Relaxed structures: Fm-3m Ir(111) on Pnma ScAlO3(100)

11 cells of Ir(111) on 2 of ScAlO3(100), with [2-31] along [010]; the film is strained by +3.3% and −2.1% in the plane and −0.2% along its normal. The learned potential PET-MAD placed the film on the substrate, for up to three pairs of terminations. DFT then relaxed up to 6 Å on each side of the interface, with the rest of the substrate held and the rest of the film rigid, and the same atoms of each slab alone.

The interface (Al28Ir66O84Sc28), relaxed in r2SCAN+rVV10:
206
Lattice="0 7.1831 0 -9.8511 0 0 0 0 44.8" pbc="T T F"
O -6.587 0.16 7.229
O -1.662 0.16 7.229
O -6.588 3.433 7.228
O -1.662 3.433 7.228
O -9.313 1.796 7.76
O -4.387 1.796 7.76
Sc -7.237 5.389 7.828
Sc -2.312 5.389 7.828
Al -5.029 0.117 8.18
Al -0.103 0.117 8.18
Sc -7.366 1.797 8.231
Sc -2.44 1.797 8.231
Al -5.029 3.475 8.179
Al -0.103 3.475 8.179
O -5.275 5.387 8.152
O -0.35 5.387 8.152
O -8.371 4.022 9.065
O -3.446 4.022 9.065
O -8.371 6.753 9.066
O -3.446 6.753 9.066
O -5.847 0.423 9.748
O -0.922 0.423 9.748
O -5.848 3.168 9.746
O -0.923 3.168 9.746
Sc -9.699 5.387 10.315
Sc -4.773 5.387 10.315
O -7.997 1.795 10.413
O -3.072 1.795 10.413
Al -7.401 0.029 10.668
Al -2.476 0.029 10.668
Al -7.402 3.563 10.668
Al -2.476 3.563 10.668
O -6.807 5.386 10.842
O -1.881 5.386 10.842
Sc -5.026 1.796 11.076
Sc -0.1 1.796 11.076
O -8.893 4.037 11.711
O -3.967 4.037 11.711
O -8.892 6.739 11.712
O -3.966 6.739 11.712
O -6.447 0.435 12.276
O -1.522 0.435 12.276
O -6.447 3.157 12.276
O -1.522 3.157 12.276
Sc -7.492 5.387 12.929
Sc -2.567 5.387 12.929
O -9.266 1.796 13.069
O -4.34 1.796 13.069
Al -4.926 0 13.294
Al 0 0 13.294
Al -4.926 3.592 13.294
Al 0 3.592 13.294
O -5.511 5.387 13.519
O -0.585 5.387 13.519
Sc -7.285 1.796 13.659
Sc -2.359 1.796 13.659
O -8.329 4.026 14.312
O -3.404 4.026 14.312
O -8.329 6.748 14.312
O -3.404 6.748 14.312
O -5.867 0.435 14.888
O -0.941 0.435 14.888
O -5.867 3.157 14.888
O -0.941 3.157 14.888
Sc -9.747 5.387 15.541
Sc -4.822 5.387 15.541
O -7.973 1.796 15.681
O -3.048 1.796 15.681
Al -7.388 0 15.906
Al -2.463 0 15.906
Al -7.388 3.592 15.906
Al -2.463 3.592 15.906
O -6.803 5.387 16.131
O -1.878 5.387 16.131
Sc -5.029 1.796 16.271
Sc -0.104 1.796 16.271
O -8.91 4.026 16.924
O -3.984 4.026 16.924
O -8.91 6.748 16.924
O -3.984 6.748 16.924
O -6.447 0.435 17.5
O -1.522 0.435 17.5
O -6.447 3.157 17.5
O -1.522 3.157 17.5
Sc -7.492 5.387 18.153
Sc -2.567 5.387 18.153
O -9.266 1.796 18.293
O -4.34 1.796 18.293
Al -4.926 0 18.518
Al 0 0 18.518
Al -4.926 3.592 18.518
Al 0 3.592 18.518
O -5.511 5.387 18.743
O -0.585 5.387 18.743
Sc -7.285 1.796 18.883
Sc -2.359 1.796 18.883
O -8.329 4.026 19.536
O -3.404 4.026 19.536
O -8.329 6.748 19.536
O -3.404 6.748 19.536
O -5.87 0.446 20.115
O -0.958 0.447 20.117
O -5.872 3.153 20.107
O -0.942 3.151 20.12
Sc -9.757 5.366 20.749
Sc -4.809 5.395 20.733
O -7.965 1.794 20.928
O -3.054 1.799 20.936
Al -7.376 3.591 21.13
Al -7.383 7.172 21.13
Al -2.471 7.182 21.135
Al -2.451 3.6 21.155
O -6.776 5.39 21.368
O -1.877 5.39 21.359
Sc -5.051 1.825 21.512
Sc -0.113 1.774 21.514
O -8.906 3.988 22.107
O -3.991 4.056 22.105
O -8.93 6.75 22.068
O -4.025 6.773 22.112
O -1.486 3.095 22.743
O -6.452 0.441 22.757
O -1.532 0.376 22.795
O -6.412 3.197 22.752
Sc -7.441 5.302 23.397
Sc -2.491 5.497 23.434
O -9.39 1.719 23.598
O -4.49 1.875 23.57
Al -9.8 3.608 23.687
Al -4.857 3.725 23.689
Al -9.801 7.036 23.659
Al -4.944 7.145 23.675
O -0.558 5.32 23.898
Sc -7.414 1.757 24.132
Sc -2.535 1.806 24.107
O -5.537 5.417 24.127
O -8.144 3.728 24.546
O -3.268 4.032 24.575
O -8.273 6.712 24.569
O -3.412 7.043 24.587
Ir -3.848 0.17 26.604
Ir -6.54 0.875 26.62
Ir -4.857 2.807 26.643
Ir -7.562 3.508 26.559
Ir -2.996 4.686 26.609
Ir -5.685 5.43 26.574
Ir -8.396 6.161 26.603
Ir -9.319 1.514 26.679
Ir -2.03 2.139 26.683
Ir -0.356 4.119 26.684
Ir -1.176 6.735 26.676
Ir -7.209 5.024 28.738
Ir -8.093 0.451 28.795
Ir -3.622 1.722 28.781
Ir -6.344 2.427 28.766
Ir -9.002 3.05 28.807
Ir -1.842 3.71 28.838
Ir -4.529 4.345 28.764
Ir -0.018 5.662 28.789
Ir -2.726 6.275 28.774
Ir -5.391 6.95 28.759
Ir -0.933 1.058 28.867
Ir -9.596 0.011 31.019
Ir -2.452 0.674 30.997
Ir -5.133 1.32 30.985
Ir -7.808 1.98 30.98
Ir -0.651 2.628 30.998
Ir -3.349 3.289 30.984
Ir -6.026 3.941 30.985
Ir -8.706 4.592 30.988
Ir -1.548 5.249 31.008
Ir -4.241 5.895 30.991
Ir -6.918 6.55 30.986
Ir -3.958 0.248 33.197
Ir -6.645 0.901 33.197
Ir -9.331 1.554 33.197
Ir -2.167 2.207 33.197
Ir -4.854 2.86 33.197
Ir -7.54 3.513 33.197
Ir -0.376 4.166 33.197
Ir -3.062 4.819 33.197
Ir -5.749 5.472 33.197
Ir -8.436 6.125 33.197
Ir -1.271 6.778 33.197
Ir -8.156 0.482 35.389
Ir -0.992 1.135 35.389
Ir -3.678 1.788 35.389
Ir -6.365 2.441 35.389
Ir -9.052 3.094 35.389
Ir -1.887 3.747 35.389
Ir -4.574 4.4 35.389
Ir -7.26 5.053 35.389
Ir -0.096 5.706 35.389
Ir -2.783 6.359 35.389
Ir -5.469 7.012 35.389
Ir -9.666 0.062 37.541
Ir -2.502 0.715 37.541
Ir -5.188 1.368 37.541
Ir -7.875 2.021 37.541
Ir -0.71 2.674 37.541
Ir -3.397 3.327 37.541
Ir -6.084 3.98 37.541
Ir -8.771 4.633 37.541
Ir -1.606 5.286 37.541
Ir -4.293 5.939 37.541
Ir -6.979 6.592 37.541

The strained slab of Fm-3m Ir(111) alone (Ir66), relaxed in r2SCAN+rVV10:
66
Lattice="0 7.1831 0 -9.8511 0 0 0 0 24" pbc="T T F"
Ir -3.886 0.199 6.562
Ir -6.573 0.852 6.562
Ir -9.26 1.505 6.562
Ir -2.095 2.158 6.562
Ir -4.782 2.811 6.562
Ir -7.469 3.464 6.562
Ir -0.304 4.117 6.562
Ir -2.991 4.77 6.562
Ir -5.678 5.423 6.562
Ir -8.364 6.076 6.562
Ir -1.2 6.729 6.562
Ir -8.091 0.434 8.707
Ir -0.926 1.087 8.707
Ir -3.613 1.74 8.707
Ir -6.299 2.393 8.707
Ir -8.986 3.046 8.707
Ir -1.822 3.699 8.707
Ir -4.508 4.352 8.707
Ir -7.195 5.005 8.707
Ir -0.031 5.658 8.707
Ir -2.717 6.311 8.707
Ir -5.404 6.964 8.707
Ir -9.593 0.028 10.908
Ir -2.429 0.681 10.908
Ir -5.116 1.334 10.908
Ir -7.802 1.987 10.908
Ir -0.638 2.64 10.908
Ir -3.324 3.293 10.908
Ir -6.011 3.946 10.908
Ir -8.698 4.599 10.908
Ir -1.533 5.252 10.908
Ir -4.22 5.905 10.908
Ir -6.907 6.558 10.908
Ir -3.95 0.25 13.114
Ir -6.637 0.903 13.114
Ir -9.323 1.556 13.114
Ir -2.159 2.208 13.114
Ir -4.845 2.862 13.114
Ir -7.532 3.514 13.114
Ir -0.368 4.168 13.114
Ir -3.054 4.821 13.114
Ir -5.741 5.474 13.114
Ir -8.428 6.127 13.114
Ir -1.263 6.78 13.114
Ir -8.148 0.483 15.306
Ir -0.984 1.136 15.306
Ir -3.67 1.789 15.306
Ir -6.357 2.442 15.306
Ir -9.043 3.095 15.306
Ir -1.879 3.748 15.306
Ir -4.566 4.401 15.306
Ir -7.252 5.054 15.306
Ir -0.088 5.707 15.306
Ir -2.775 6.36 15.306
Ir -5.461 7.013 15.306
Ir -9.658 0.064 17.458
Ir -2.494 0.717 17.458
Ir -5.18 1.37 17.458
Ir -7.867 2.023 17.458
Ir -0.702 2.676 17.458
Ir -3.389 3.329 17.458
Ir -6.076 3.982 17.458
Ir -8.762 4.635 17.458
Ir -1.598 5.288 17.458
Ir -4.285 5.941 17.458
Ir -6.971 6.594 17.458
